RbCuCrTe2 (I-4m2)

This crystal was built from RbCuMnTe2 (I-4m2; itself a constructed crystal) by replacing Mn by Cr.

How was it computed?
The geometry is from r2SCAN (VASP, 500 eV cutoff) under symmetry constraints. Values from PBEsol (VASP) and the machine-learned potential MACE-MPA-0 follow a separate relaxation.

Computing times, on virtual CPUs of a shared Intel Xeon server
Method | k-points | One run
r2SCAN (VASP) | 9×9×9 | not given
r2SCAN (GPAW) | 9×9×9 | 18 min on 8 CPUs
PBEsol (VASP) | 9×9×9 | not given
MS-PBEl (VASP) | 9×9×9 | not given
HSE06 (VASP) | 5×5×5 | not given
MACE-MPA-0 | n/a | under 1 s on 1 CPU
PBEsol+DMFT (w2dynamics) | 8×8×8 | not given
One run is the wall time to compute the 5-atom cell from scratch, at fixed geometry with those k-points, plus any analysis of its bands, orbitals and charges, which differs between methods. DMFT's k-points and times are for primitive cells, which can have fewer atoms, and one run covers its bands and all the iterations of its loop.

Bulk RbCuCrTe2 was computed with parallel spins. At its relaxed geometry under PBEsol, the lower of two antiparallel starts ends within 15 meV per magnetic atom, so the true order is left open.

Where are the atoms?
The crystal is tetragonal (I-4m2). Its primitive cell in JSON:
{"lattice_angstrom": [[0.0, -4.3378, 0.0], [-4.3378, 0.0, 0.0], [2.1689, -2.1689, -7.6209]], "species": ["Cr", "Cu", "Rb", "Te", "Te"], "fractional": [[0.75, 0.75, 0.5], [0.25, 0.25, 0.5], [0.0, 0.0, 0.0], [0.3551, 0.6449, 0.2898], [0.6449, 0.3551, 0.7102]]}

What is known of its stability?
At 0 K, MACE-MPA-0 finds no imaginary vibration in a supercell of 20 atoms.

What does the calculation predict?
Formation energy (eV/atom): r2SCAN gives −0.587, PBEsol gives −0.311, MACE-MPA-0 gives −0.404
Spin moment per atom (μB): r2SCAN gives 0.80, PBEsol gives 0.80
Volume per atom (Å³): r2SCAN gives 28.68, PBEsol gives 27.06, MACE-MPA-0 gives 29.39
Bulk modulus (GPa): MACE-MPA-0 gives 22

It has no band gap in r2SCAN, and the states at the Fermi level are mainly Cr d. Dynamical mean-field theory (PBEsol+DMFT in w2dynamics; U = 4.5 eV and J = 0.7 eV on Cr d; a static U of 2 eV on Te p) describes the paramagnet at 600 K. Such results depend on U and J, and some true Mott insulators stay metals. The paramagnet is a metal whose carriers scatter strongly off the large moments of Cr, so no mass enhancement is given. It has unscreened d moments of up to 4.1 μB.